Relaxed structures from a DFT study of these cases:
- a 2-atom Ru cluster on Rh(111)
- a single Ru adatom on Rh(111)
- a 3-atom Ru cluster on Rh(111)
- a 4-atom Ru cluster on Rh(111)
- a 5-atom Ru cluster on Rh(111)
- a 6-atom Ru cluster on Rh(111)

They can include metastable forms and reference structures, such as a clean host or a free molecule. Learned potentials proposed many of the starting structures, and made any amorphous part.

A slab (Rh64Ru, net moment 2 μB), relaxed in PBEsol with the first 32 atoms held:
65
Lattice="10.692 0 0 5.346 9.2596 0 0 0 25.047" pbc="T T F"
Rh 1.336 0.772 1.996
Rh 4.01 0.772 1.996
Rh 6.682 0.772 1.996
Rh 9.356 0.772 1.996
Rh 2.673 3.087 1.996
Rh 5.346 3.087 1.996
Rh 8.019 3.087 1.996
Rh 10.692 3.087 1.996
Rh 4.01 5.401 1.996
Rh 6.682 5.401 1.996
Rh 9.356 5.401 1.996
Rh 12.028 5.401 1.996
Rh 5.346 7.716 1.996
Rh 8.019 7.716 1.996
Rh 10.692 7.716 1.996
Rh 13.365 7.716 1.996
Rh 2.673 1.543 4.178
Rh 5.346 1.543 4.178
Rh 8.019 1.543 4.178
Rh 10.692 1.543 4.178
Rh 4.01 3.858 4.178
Rh 6.682 3.858 4.178
Rh 9.356 3.858 4.178
Rh 12.028 3.858 4.178
Rh 5.346 6.173 4.178
Rh 8.019 6.173 4.178
Rh 10.692 6.173 4.178
Rh 13.365 6.173 4.178
Rh 6.682 8.488 4.178
Rh 9.356 8.488 4.178
Rh 12.028 8.488 4.178
Rh 14.702 8.488 4.178
Rh 0 0 6.346
Rh 5.346 0.001 6.322
Rh 4.009 2.314 6.317
Rh 6.683 2.314 6.317
Rh 9.363 2.309 6.33
Rh 12.021 2.309 6.33
Rh 2.674 4.629 6.322
Rh 5.346 4.631 6.317
Rh 8.018 4.629 6.322
Rh 10.692 4.624 6.323
Rh 9.35 6.948 6.322
Rh 12.034 6.948 6.323
Rh 6.681 6.954 6.33
Rh 14.704 6.954 6.33
Rh 8.01 9.256 6.33
Rh 13.374 9.256 6.33
Rh 1.448 0.836 8.527
Rh 4.027 0.771 8.474
Rh 6.665 0.771 8.473
Rh 9.246 0.836 8.526
Rh 2.681 3.102 8.474
Rh 5.346 3.087 8.466
Rh 8.011 3.103 8.473
Rh 10.692 3.1 8.488
Rh 4.001 5.387 8.473
Rh 6.692 5.386 8.473
Rh 9.359 5.404 8.469
Rh 12.026 5.404 8.469
Rh 5.347 7.589 8.526
Rh 8.031 7.709 8.488
Rh 10.693 7.713 8.469
Rh 13.354 7.71 8.488
Ru 0.003 0.001 10.198

A slab (Rh64Ru, net moment 5.3 μB), relaxed in r2SCAN+rVV10 with the first 32 atoms held:
65
Lattice="10.7147 0 0 5.3573 9.2792 0 0 0 25.1" pbc="T T F"
Rh 1.339 0.774 2
Rh 4.019 0.774 2
Rh 6.696 0.774 2
Rh 9.376 0.774 2
Rh 2.679 3.093 2
Rh 5.357 3.093 2
Rh 8.036 3.093 2
Rh 10.715 3.093 2
Rh 4.019 5.412 2
Rh 6.696 5.412 2
Rh 9.376 5.412 2
Rh 12.054 5.412 2
Rh 5.357 7.732 2
Rh 8.036 7.732 2
Rh 10.715 7.732 2
Rh 13.393 7.732 2
Rh 2.679 1.546 4.187
Rh 5.357 1.546 4.187
Rh 8.036 1.546 4.187
Rh 10.715 1.546 4.187
Rh 4.019 3.866 4.187
Rh 6.696 3.866 4.187
Rh 9.376 3.866 4.187
Rh 12.054 3.866 4.187
Rh 5.357 6.186 4.187
Rh 8.036 6.186 4.187
Rh 10.715 6.186 4.187
Rh 13.393 6.186 4.187
Rh 6.696 8.506 4.187
Rh 9.376 8.506 4.187
Rh 12.054 8.506 4.187
Rh 14.733 8.506 4.187
Rh 0 0 6.337
Rh 5.357 0.001 6.344
Rh 1.336 2.316 6.343
Rh 4.018 2.32 6.336
Rh 6.697 2.32 6.336
Rh 9.378 2.316 6.343
Rh 2.68 4.639 6.343
Rh 5.357 4.64 6.336
Rh 8.035 4.639 6.343
Rh 10.715 4.633 6.344
Rh 4.019 6.964 6.343
Rh 6.695 6.964 6.343
Rh 9.37 6.962 6.343
Rh 12.059 6.962 6.343
Rh 8.031 9.278 6.343
Rh 13.398 9.278 6.343
Rh 1.41 0.814 8.536
Rh 4.029 0.772 8.501
Rh 6.685 0.772 8.501
Rh 9.304 0.814 8.536
Rh 2.684 3.103 8.5
Rh 5.357 3.093 8.493
Rh 8.031 3.103 8.501
Rh 10.715 3.099 8.511
Rh 4.012 5.403 8.5
Rh 6.703 5.403 8.5
Rh 9.378 5.414 8.499
Rh 12.051 5.414 8.499
Rh 5.357 7.65 8.536
Rh 8.042 7.729 8.511
Rh 10.715 7.729 8.499
Rh 13.388 7.729 8.511
Ru 0 0 10.337

A slab (Rh64Ru, net moment 3.2 μB), relaxed in RPBE with the first 32 atoms held:
65
Lattice="10.9002 0 0 5.4501 9.4399 0 0 0 25.5347" pbc="T T F"
Rh 1.362 0.787 2.035
Rh 4.088 0.787 2.035
Rh 6.812 0.787 2.035
Rh 9.538 0.787 2.035
Rh 2.725 3.147 2.035
Rh 5.45 3.147 2.035
Rh 8.175 3.147 2.035
Rh 10.9 3.147 2.035
Rh 4.088 5.506 2.035
Rh 6.812 5.506 2.035
Rh 9.538 5.506 2.035
Rh 12.262 5.506 2.035
Rh 5.45 7.866 2.035
Rh 8.175 7.866 2.035
Rh 10.9 7.866 2.035
Rh 13.625 7.866 2.035
Rh 2.725 1.573 4.259
Rh 5.45 1.573 4.259
Rh 8.175 1.573 4.259
Rh 10.9 1.573 4.259
Rh 4.088 3.933 4.259
Rh 6.812 3.933 4.259
Rh 9.538 3.933 4.259
Rh 12.262 3.933 4.259
Rh 5.45 6.293 4.259
Rh 8.175 6.293 4.259
Rh 10.9 6.293 4.259
Rh 13.625 6.293 4.259
Rh 6.812 8.653 4.259
Rh 9.538 8.653 4.259
Rh 12.262 8.653 4.259
Rh 14.988 8.653 4.259
Rh 0 0 6.449
Rh 5.45 0.001 6.442
Rh 4.086 2.359 6.436
Rh 6.814 2.359 6.436
Rh 9.543 2.353 6.448
Rh 12.257 2.353 6.448
Rh 2.726 4.719 6.441
Rh 5.45 4.721 6.436
Rh 8.174 4.719 6.441
Rh 10.9 4.712 6.441
Rh 6.809 7.088 6.448
Rh 9.531 7.084 6.441
Rh 12.27 7.084 6.441
Rh 14.991 7.088 6.448
Rh 8.166 9.438 6.448
Rh 13.634 9.438 6.448
Rh 4.102 0.787 8.635
Rh 6.798 0.787 8.635
Rh 5.45 3.146 8.626
Rh 2.733 3.159 8.635
Rh 8.168 3.159 8.635
Rh 10.9 3.16 8.647
Rh 4.08 5.494 8.635
Rh 6.82 5.494 8.635
Rh 9.541 5.509 8.629
Rh 12.259 5.509 8.629
Rh 8.187 7.86 8.647
Rh 10.9 7.862 8.629
Rh 13.613 7.86 8.647
Rh 1.449 0.837 8.69
Rh 9.451 0.837 8.691
Rh 5.45 7.766 8.69
Ru 0 0 10.463

A slab (Rh64Ru2), relaxed in PBEsol with the first 32 atoms held:
66
Lattice="10.692 0 0 5.346 9.2596 0 0 0 25.047" pbc="T T F"
Rh 1.336 0.772 1.996
Rh 4.01 0.772 1.996
Rh 6.682 0.772 1.996
Rh 9.356 0.772 1.996
Rh 2.673 3.087 1.996
Rh 5.346 3.087 1.996
Rh 8.019 3.087 1.996
Rh 10.692 3.087 1.996
Rh 4.01 5.401 1.996
Rh 6.682 5.401 1.996
Rh 9.356 5.401 1.996
Rh 12.028 5.401 1.996
Rh 5.346 7.716 1.996
Rh 8.019 7.716 1.996
Rh 10.692 7.716 1.996
Rh 13.365 7.716 1.996
Rh 2.673 1.543 4.178
Rh 5.346 1.543 4.178
Rh 8.019 1.543 4.178
Rh 10.692 1.543 4.178
Rh 4.01 3.858 4.178
Rh 6.682 3.858 4.178
Rh 9.356 3.858 4.178
Rh 12.028 3.858 4.178
Rh 5.346 6.173 4.178
Rh 8.019 6.173 4.178
Rh 10.692 6.173 4.178
Rh 13.365 6.173 4.178
Rh 6.682 8.488 4.178
Rh 9.356 8.488 4.178
Rh 12.028 8.488 4.178
Rh 14.702 8.488 4.178
Rh 0.01 -0.001 6.33
Rh 5.349 0.004 6.319
Rh 1.332 2.306 6.333
Rh 4.014 2.316 6.319
Rh 6.688 2.318 6.321
Rh 9.358 2.303 6.346
Rh 2.674 4.626 6.318
Rh 5.349 4.638 6.326
Rh 8.01 4.637 6.345
Rh 10.684 4.625 6.324
Rh 9.345 6.945 6.333
Rh 12.026 6.948 6.318
Rh 14.7 6.944 6.315
Rh 6.687 6.953 6.33
Rh 8.016 9.257 6.332
Rh 13.373 9.258 6.326
Rh 1.425 0.831 8.543
Rh 4.042 0.79 8.472
Rh 6.696 0.777 8.472
Rh 9.328 0.785 8.543
Rh 2.681 3.095 8.471
Rh 5.357 3.095 8.472
Rh 8.021 3.088 8.484
Rh 10.691 3.1 8.489
Rh 3.982 5.381 8.475
Rh 6.681 5.37 8.543
Rh 9.367 5.394 8.489
Rh 12.023 5.398 8.464
Rh 5.249 7.66 8.456
Rh 10.704 7.719 8.471
Rh 13.334 7.702 8.475
Rh 8.115 7.763 8.543
Ru 6.723 7.201 10.373
Ru 5.588 9.166 10.373

A slab (Rh64Ru2, net moment 5.4 μB), relaxed in r2SCAN+rVV10 with the first 32 atoms held:
66
Lattice="10.7147 0 0 5.3573 9.2792 0 0 0 25.1" pbc="T T F"
Rh 1.339 0.774 2
Rh 4.019 0.774 2
Rh 6.696 0.774 2
Rh 9.376 0.774 2
Rh 2.679 3.093 2
Rh 5.357 3.093 2
Rh 8.036 3.093 2
Rh 10.715 3.093 2
Rh 4.019 5.412 2
Rh 6.696 5.412 2
Rh 9.376 5.412 2
Rh 12.054 5.412 2
Rh 5.357 7.732 2
Rh 8.036 7.732 2
Rh 10.715 7.732 2
Rh 13.393 7.732 2
Rh 2.679 1.546 4.187
Rh 5.357 1.546 4.187
Rh 8.036 1.546 4.187
Rh 10.715 1.546 4.187
Rh 4.019 3.866 4.187
Rh 6.696 3.866 4.187
Rh 9.376 3.866 4.187
Rh 12.054 3.866 4.187
Rh 5.357 6.186 4.187
Rh 8.036 6.186 4.187
Rh 10.715 6.186 4.187
Rh 13.393 6.186 4.187
Rh 6.696 8.506 4.187
Rh 9.376 8.506 4.187
Rh 12.054 8.506 4.187
Rh 14.733 8.506 4.187
Rh 5.357 0.001 6.34
Rh 1.335 2.311 6.349
Rh 4.019 2.318 6.34
Rh 6.699 2.321 6.339
Rh 2.679 4.636 6.342
Rh 5.357 4.644 6.339
Rh 10.707 4.635 6.347
Rh 6.693 6.961 6.335
Rh 9.365 6.96 6.349
Rh 12.052 6.962 6.342
Rh 14.73 6.958 6.335
Rh 5.357 9.275 6.335
Rh 8.03 9.275 6.349
Rh 13.397 9.276 6.339
Rh 9.376 2.31 6.357
Rh 8.028 4.644 6.357
Rh 1.405 0.813 8.546
Rh 4.043 0.787 8.503
Rh 6.705 0.776 8.498
Rh 9.349 0.791 8.548
Rh 2.681 3.1 8.5
Rh 5.364 3.099 8.498
Rh 8.036 3.093 8.508
Rh 10.713 3.1 8.517
Rh 4 5.399 8.504
Rh 6.699 5.381 8.548
Rh 9.381 5.408 8.517
Rh 12.049 5.41 8.499
Rh 5.291 7.694 8.497
Rh 10.722 7.731 8.5
Rh 13.372 7.724 8.504
Rh 8.103 7.769 8.546
Ru 6.759 7.203 10.466
Ru 5.599 9.211 10.465

A slab (Rh64Ru2, net moment 1.7 μB), relaxed in RPBE with the first 32 atoms held:
66
Lattice="10.9002 0 0 5.4501 9.4399 0 0 0 25.5347" pbc="T T F"
Rh 1.362 0.787 2.035
Rh 4.088 0.787 2.035
Rh 6.812 0.787 2.035
Rh 9.538 0.787 2.035
Rh 2.725 3.147 2.035
Rh 5.45 3.147 2.035
Rh 8.175 3.147 2.035
Rh 10.9 3.147 2.035
Rh 4.088 5.506 2.035
Rh 6.812 5.506 2.035
Rh 9.538 5.506 2.035
Rh 12.262 5.506 2.035
Rh 5.45 7.866 2.035
Rh 8.175 7.866 2.035
Rh 10.9 7.866 2.035
Rh 13.625 7.866 2.035
Rh 2.725 1.573 4.259
Rh 5.45 1.573 4.259
Rh 8.175 1.573 4.259
Rh 10.9 1.573 4.259
Rh 4.088 3.933 4.259
Rh 6.812 3.933 4.259
Rh 9.538 3.933 4.259
Rh 12.262 3.933 4.259
Rh 5.45 6.293 4.259
Rh 8.175 6.293 4.259
Rh 10.9 6.293 4.259
Rh 13.625 6.293 4.259
Rh 6.812 8.653 4.259
Rh 9.538 8.653 4.259
Rh 12.262 8.653 4.259
Rh 14.988 8.653 4.259
Rh 5.451 0.003 6.437
Rh 4.09 2.359 6.437
Rh 6.817 2.362 6.438
Rh 2.726 4.716 6.436
Rh 5.452 4.728 6.442
Rh 10.891 4.714 6.442
Rh 4.088 7.08 6.434
Rh 6.815 7.088 6.448
Rh 12.26 7.082 6.436
Rh 5.458 9.437 6.448
Rh 8.169 9.436 6.449
Rh 13.633 9.438 6.442
Rh 1.358 2.348 6.451
Rh 9.54 2.347 6.463
Rh 8.165 4.728 6.463
Rh 9.525 7.082 6.451
Rh 4.121 0.806 8.633
Rh 6.826 0.791 8.631
Rh 8.176 3.147 8.643
Rh 2.732 3.157 8.632
Rh 5.461 3.155 8.631
Rh 10.899 3.159 8.648
Rh 4.059 5.486 8.635
Rh 9.548 5.499 8.648
Rh 12.255 5.502 8.624
Rh 5.354 7.811 8.632
Rh 10.912 7.868 8.632
Rh 13.593 7.852 8.635
Rh 1.45 0.845 8.711
Rh 9.511 0.799 8.707
Rh 6.81 5.477 8.707
Rh 8.269 7.913 8.711
Ru 6.86 7.352 10.588
Ru 5.71 9.345 10.588

A slab (Rh64Ru3), relaxed in PBEsol with the first 32 atoms held:
67
Lattice="10.692 0 0 5.346 9.2596 0 0 0 25.047" pbc="T T F"
Rh 1.336 0.772 1.996
Rh 4.01 0.772 1.996
Rh 6.682 0.772 1.996
Rh 9.356 0.772 1.996
Rh 2.673 3.087 1.996
Rh 5.346 3.087 1.996
Rh 8.019 3.087 1.996
Rh 10.692 3.087 1.996
Rh 4.01 5.401 1.996
Rh 6.682 5.401 1.996
Rh 9.356 5.401 1.996
Rh 12.028 5.401 1.996
Rh 5.346 7.716 1.996
Rh 8.019 7.716 1.996
Rh 10.692 7.716 1.996
Rh 13.365 7.716 1.996
Rh 2.673 1.543 4.178
Rh 5.346 1.543 4.178
Rh 8.019 1.543 4.178
Rh 10.692 1.543 4.178
Rh 4.01 3.858 4.178
Rh 6.682 3.858 4.178
Rh 9.356 3.858 4.178
Rh 12.028 3.858 4.178
Rh 5.346 6.173 4.178
Rh 8.019 6.173 4.178
Rh 10.692 6.173 4.178
Rh 13.365 6.173 4.178
Rh 6.682 8.488 4.178
Rh 9.356 8.488 4.178
Rh 12.028 8.488 4.178
Rh 14.702 8.488 4.178
Rh 5.343 0.002 6.333
Rh 8.024 0.001 6.333
Rh 1.337 2.311 6.325
Rh 4.009 2.311 6.333
Rh 6.683 2.315 6.326
Rh 9.357 2.311 6.333
Rh 2.68 4.627 6.32
Rh 5.35 4.633 6.333
Rh 8.017 4.633 6.333
Rh 10.687 4.627 6.321
Rh 4.014 6.947 6.325
Rh 9.352 6.947 6.325
Rh 6.683 6.95 6.33
Rh 12.029 6.952 6.32
Rh 5.351 9.257 6.33
Rh 8.015 9.257 6.33
Rh 6.683 0.779 8.486
Rh 1.339 0.853 8.484
Rh 2.68 3.11 8.482
Rh 5.353 3.084 8.486
Rh 8.014 3.084 8.487
Rh 10.688 3.109 8.483
Rh 3.994 5.386 8.482
Rh 9.373 5.386 8.482
Rh 12.03 5.402 8.465
Rh 5.278 7.676 8.484
Rh 8.09 7.677 8.485
Rh 10.715 7.71 8.482
Rh 13.344 7.71 8.482
Rh 4.037 0.787 8.558
Rh 9.329 0.788 8.558
Rh 6.684 5.371 8.557
Ru 6.682 7.087 10.441
Ru 5.467 9.19 10.439
Ru 7.895 9.188 10.442

A slab (Rh64Ru3), relaxed in PBEsol with the first 32 atoms held:
67
Lattice="10.692 0 0 5.346 9.2596 0 0 0 25.047" pbc="T T F"
Rh 1.336 0.772 1.996
Rh 4.01 0.772 1.996
Rh 6.682 0.772 1.996
Rh 9.356 0.772 1.996
Rh 2.673 3.087 1.996
Rh 5.346 3.087 1.996
Rh 8.019 3.087 1.996
Rh 10.692 3.087 1.996
Rh 4.01 5.401 1.996
Rh 6.682 5.401 1.996
Rh 9.356 5.401 1.996
Rh 12.028 5.401 1.996
Rh 5.346 7.716 1.996
Rh 8.019 7.716 1.996
Rh 10.692 7.716 1.996
Rh 13.365 7.716 1.996
Rh 2.673 1.543 4.178
Rh 5.346 1.543 4.178
Rh 8.019 1.543 4.178
Rh 10.692 1.543 4.178
Rh 4.01 3.858 4.178
Rh 6.682 3.858 4.178
Rh 9.356 3.858 4.178
Rh 12.028 3.858 4.178
Rh 5.346 6.173 4.178
Rh 8.019 6.173 4.178
Rh 10.692 6.173 4.178
Rh 13.365 6.173 4.178
Rh 6.682 8.488 4.178
Rh 9.356 8.488 4.178
Rh 12.028 8.488 4.178
Rh 14.702 8.488 4.178
Rh 5.353 0.006 6.325
Rh 8.012 0.006 6.325
Rh 1.337 2.304 6.323
Rh 4.011 2.304 6.316
Rh 6.683 2.319 6.332
Rh 9.354 2.304 6.316
Rh 2.679 4.633 6.323
Rh 5.344 4.626 6.332
Rh 8.022 4.625 6.331
Rh 10.687 4.633 6.323
Rh 4.016 6.935 6.328
Rh 9.349 6.935 6.328
Rh 12.029 6.946 6.322
Rh 5.351 9.249 6.33
Rh 8.014 9.249 6.33
Rh 6.683 6.944 6.35
Rh 1.337 0.769 8.488
Rh 4.015 0.784 8.471
Rh 6.683 0.793 8.507
Rh 9.35 0.784 8.471
Rh 2.653 3.085 8.469
Rh 5.233 3.091 8.536
Rh 8.132 3.091 8.536
Rh 10.712 3.085 8.469
Rh 6.683 5.3 8.5
Rh 3.976 5.414 8.497
Rh 9.389 5.414 8.497
Rh 12.029 5.408 8.469
Rh 10.72 7.728 8.476
Rh 13.337 7.729 8.476
Rh 5.232 7.779 8.537
Rh 8.133 7.779 8.537
Ru 6.681 6.945 10.255
Ru 6.68 3.616 10.379
Ru 6.674 5.328 11.776

A slab (Rh64Ru3), relaxed in PBEsol with the first 32 atoms held:
67
Lattice="10.692 0 0 5.346 9.2596 0 0 0 25.047" pbc="T T F"
Rh 1.336 0.772 1.996
Rh 4.01 0.772 1.996
Rh 6.682 0.772 1.996
Rh 9.356 0.772 1.996
Rh 2.673 3.087 1.996
Rh 5.346 3.087 1.996
Rh 8.019 3.087 1.996
Rh 10.692 3.087 1.996
Rh 4.01 5.401 1.996
Rh 6.682 5.401 1.996
Rh 9.356 5.401 1.996
Rh 12.028 5.401 1.996
Rh 5.346 7.716 1.996
Rh 8.019 7.716 1.996
Rh 10.692 7.716 1.996
Rh 13.365 7.716 1.996
Rh 2.673 1.543 4.178
Rh 5.346 1.543 4.178
Rh 8.019 1.543 4.178
Rh 10.692 1.543 4.178
Rh 4.01 3.858 4.178
Rh 6.682 3.858 4.178
Rh 9.356 3.858 4.178
Rh 12.028 3.858 4.178
Rh 5.346 6.173 4.178
Rh 8.019 6.173 4.178
Rh 10.692 6.173 4.178
Rh 13.365 6.173 4.178
Rh 6.682 8.488 4.178
Rh 9.356 8.488 4.178
Rh 12.028 8.488 4.178
Rh 14.702 8.488 4.178
Rh 0 0 6.321
Rh 5.346 0.007 6.31
Rh 1.337 2.316 6.322
Rh 4.009 2.306 6.344
Rh 6.683 2.306 6.344
Rh 9.355 2.316 6.323
Rh 5.346 4.63 6.334
Rh 8.026 4.635 6.347
Rh 10.692 4.639 6.324
Rh 13.358 4.636 6.347
Rh 6.691 6.949 6.343
Rh 9.349 6.939 6.306
Rh 12.035 6.939 6.306
Rh 14.693 6.949 6.343
Rh 8.031 9.257 6.333
Rh 13.354 9.257 6.333
Rh 10.692 7.707 8.371
Rh 1.334 0.779 8.472
Rh 3.984 0.806 8.543
Rh 6.708 0.806 8.543
Rh 9.359 0.779 8.472
Rh 2.671 3.083 8.486
Rh 5.346 3.1 8.495
Rh 8.021 3.083 8.487
Rh 10.692 3.088 8.471
Rh 4.018 5.396 8.499
Rh 6.674 5.396 8.499
Rh 5.346 7.721 8.485
Rh 7.953 7.745 8.532
Rh 13.431 7.745 8.532
Rh 9.347 5.338 8.552
Rh 12.037 5.338 8.552
Ru 9.38 7.047 10.373
Ru 12.005 7.046 10.372
Ru 10.691 9.046 10.461

A slab (Rh64Ru3, net moment 4.4 μB), relaxed in r2SCAN+rVV10 with the first 32 atoms held:
67
Lattice="10.7147 0 0 5.3573 9.2792 0 0 0 25.1" pbc="T T F"
Rh 1.339 0.774 2
Rh 4.019 0.774 2
Rh 6.696 0.774 2
Rh 9.376 0.774 2
Rh 2.679 3.093 2
Rh 5.357 3.093 2
Rh 8.036 3.093 2
Rh 10.715 3.093 2
Rh 4.019 5.412 2
Rh 6.696 5.412 2
Rh 9.376 5.412 2
Rh 12.054 5.412 2
Rh 5.357 7.732 2
Rh 8.036 7.732 2
Rh 10.715 7.732 2
Rh 13.393 7.732 2
Rh 2.679 1.546 4.187
Rh 5.357 1.546 4.187
Rh 8.036 1.546 4.187
Rh 10.715 1.546 4.187
Rh 4.019 3.866 4.187
Rh 6.696 3.866 4.187
Rh 9.376 3.866 4.187
Rh 12.054 3.866 4.187
Rh 5.357 6.186 4.187
Rh 8.036 6.186 4.187
Rh 10.715 6.186 4.187
Rh 13.393 6.186 4.187
Rh 6.696 8.506 4.187
Rh 9.376 8.506 4.187
Rh 12.054 8.506 4.187
Rh 14.733 8.506 4.187
Rh 1.339 2.312 6.343
Rh 4.014 2.316 6.346
Rh 6.697 2.32 6.339
Rh 9.379 2.316 6.346
Rh 2.685 4.636 6.343
Rh 5.358 4.644 6.346
Rh 8.035 4.644 6.346
Rh 10.708 4.636 6.343
Rh 4.025 6.963 6.343
Rh 6.697 6.964 6.338
Rh 9.368 6.963 6.343
Rh 12.054 6.967 6.343
Rh 5.362 9.277 6.338
Rh 8.032 9.276 6.338
Rh 10.71 9.277 6.346
Rh 13.398 9.277 6.346
Rh 1.339 0.834 8.529
Rh 4.06 0.797 8.547
Rh 6.697 0.775 8.507
Rh 9.333 0.797 8.547
Rh 2.684 3.11 8.51
Rh 5.359 3.092 8.507
Rh 8.034 3.092 8.507
Rh 10.709 3.11 8.51
Rh 4.006 5.399 8.51
Rh 6.697 5.364 8.547
Rh 9.387 5.399 8.51
Rh 12.054 5.413 8.498
Rh 5.304 7.702 8.529
Rh 8.089 7.702 8.529
Rh 10.732 7.729 8.51
Rh 13.376 7.729 8.51
Ru 6.696 7.072 10.525
Ru 5.455 9.222 10.525
Ru 7.938 9.223 10.525

A slab (Rh64Ru3, net moment 1.2 μB), relaxed in RPBE with the first 32 atoms held:
67
Lattice="10.9002 0 0 5.4501 9.4399 0 0 0 25.5347" pbc="T T F"
Rh 1.362 0.787 2.035
Rh 4.088 0.787 2.035
Rh 6.812 0.787 2.035
Rh 9.538 0.787 2.035
Rh 2.725 3.147 2.035
Rh 5.45 3.147 2.035
Rh 8.175 3.147 2.035
Rh 10.9 3.147 2.035
Rh 4.088 5.506 2.035
Rh 6.812 5.506 2.035
Rh 9.538 5.506 2.035
Rh 12.262 5.506 2.035
Rh 5.45 7.866 2.035
Rh 8.175 7.866 2.035
Rh 10.9 7.866 2.035
Rh 13.625 7.866 2.035
Rh 2.725 1.573 4.259
Rh 5.45 1.573 4.259
Rh 8.175 1.573 4.259
Rh 10.9 1.573 4.259
Rh 4.088 3.933 4.259
Rh 6.812 3.933 4.259
Rh 9.538 3.933 4.259
Rh 12.262 3.933 4.259
Rh 5.45 6.293 4.259
Rh 8.175 6.293 4.259
Rh 10.9 6.293 4.259
Rh 13.625 6.293 4.259
Rh 6.812 8.653 4.259
Rh 9.538 8.653 4.259
Rh 12.262 8.653 4.259
Rh 14.988 8.653 4.259
Rh 1.362 2.352 6.444
Rh 6.812 2.36 6.442
Rh 2.732 4.716 6.437
Rh 10.893 4.716 6.437
Rh 4.094 7.084 6.444
Rh 6.813 7.086 6.45
Rh 9.531 7.084 6.444
Rh 12.263 7.087 6.437
Rh 5.455 9.437 6.45
Rh 8.17 9.437 6.449
Rh 5.445 0.001 6.451
Rh 8.18 0.001 6.451
Rh 4.086 2.354 6.451
Rh 9.539 2.354 6.451
Rh 5.454 4.723 6.451
Rh 8.171 4.723 6.45
Rh 6.812 0.794 8.646
Rh 5.456 3.143 8.646
Rh 8.169 3.143 8.646
Rh 2.731 3.171 8.64
Rh 10.894 3.171 8.64
Rh 4.069 5.489 8.64
Rh 9.556 5.489 8.64
Rh 12.263 5.506 8.626
Rh 10.924 7.859 8.64
Rh 13.601 7.859 8.64
Rh 4.112 0.801 8.729
Rh 9.513 0.801 8.73
Rh 1.363 0.868 8.657
Rh 6.812 5.478 8.73
Rh 5.379 7.825 8.657
Rh 8.246 7.826 8.657
Ru 5.582 9.363 10.649
Ru 6.812 7.234 10.65
Ru 8.041 9.362 10.651

A slab (Rh64Ru3, net moment 3.4 μB), relaxed in r2SCAN+rVV10 with the first 32 atoms held:
67
Lattice="10.7147 0 0 5.3573 9.2792 0 0 0 25.1" pbc="T T F"
Rh 1.339 0.774 2
Rh 4.019 0.774 2
Rh 6.696 0.774 2
Rh 9.376 0.774 2
Rh 2.679 3.093 2
Rh 5.357 3.093 2
Rh 8.036 3.093 2
Rh 10.715 3.093 2
Rh 4.019 5.412 2
Rh 6.696 5.412 2
Rh 9.376 5.412 2
Rh 12.054 5.412 2
Rh 5.357 7.732 2
Rh 8.036 7.732 2
Rh 10.715 7.732 2
Rh 13.393 7.732 2
Rh 2.679 1.546 4.187
Rh 5.357 1.546 4.187
Rh 8.036 1.546 4.187
Rh 10.715 1.546 4.187
Rh 4.019 3.866 4.187
Rh 6.696 3.866 4.187
Rh 9.376 3.866 4.187
Rh 12.054 3.866 4.187
Rh 5.357 6.186 4.187
Rh 8.036 6.186 4.187
Rh 10.715 6.186 4.187
Rh 13.393 6.186 4.187
Rh 6.696 8.506 4.187
Rh 9.376 8.506 4.187
Rh 12.054 8.506 4.187
Rh 14.733 8.506 4.187
Rh 5.364 0.006 6.345
Rh 8.03 0.006 6.345
Rh 1.339 2.308 6.341
Rh 4.021 2.31 6.338
Rh 6.697 2.323 6.342
Rh 9.373 2.31 6.338
Rh 2.684 4.645 6.341
Rh 5.354 4.643 6.339
Rh 8.039 4.642 6.339
Rh 10.71 4.645 6.341
Rh 4.022 6.95 6.341
Rh 9.372 6.95 6.341
Rh 12.054 6.964 6.343
Rh 5.361 9.267 6.35
Rh 8.032 9.267 6.35
Rh 6.697 6.956 6.364
Rh 1.339 0.775 8.515
Rh 4.02 0.79 8.503
Rh 6.697 0.8 8.534
Rh 9.373 0.79 8.503
Rh 2.661 3.092 8.496
Rh 5.25 3.103 8.54
Rh 8.144 3.103 8.54
Rh 10.732 3.092 8.496
Rh 6.697 5.306 8.536
Rh 3.987 5.428 8.518
Rh 9.406 5.428 8.518
Rh 12.054 5.422 8.499
Rh 10.739 7.749 8.506
Rh 13.369 7.749 8.506
Rh 5.255 7.791 8.557
Rh 8.138 7.791 8.557
Ru 6.695 6.965 10.292
Ru 6.695 3.567 10.436
Ru 6.688 5.329 11.85
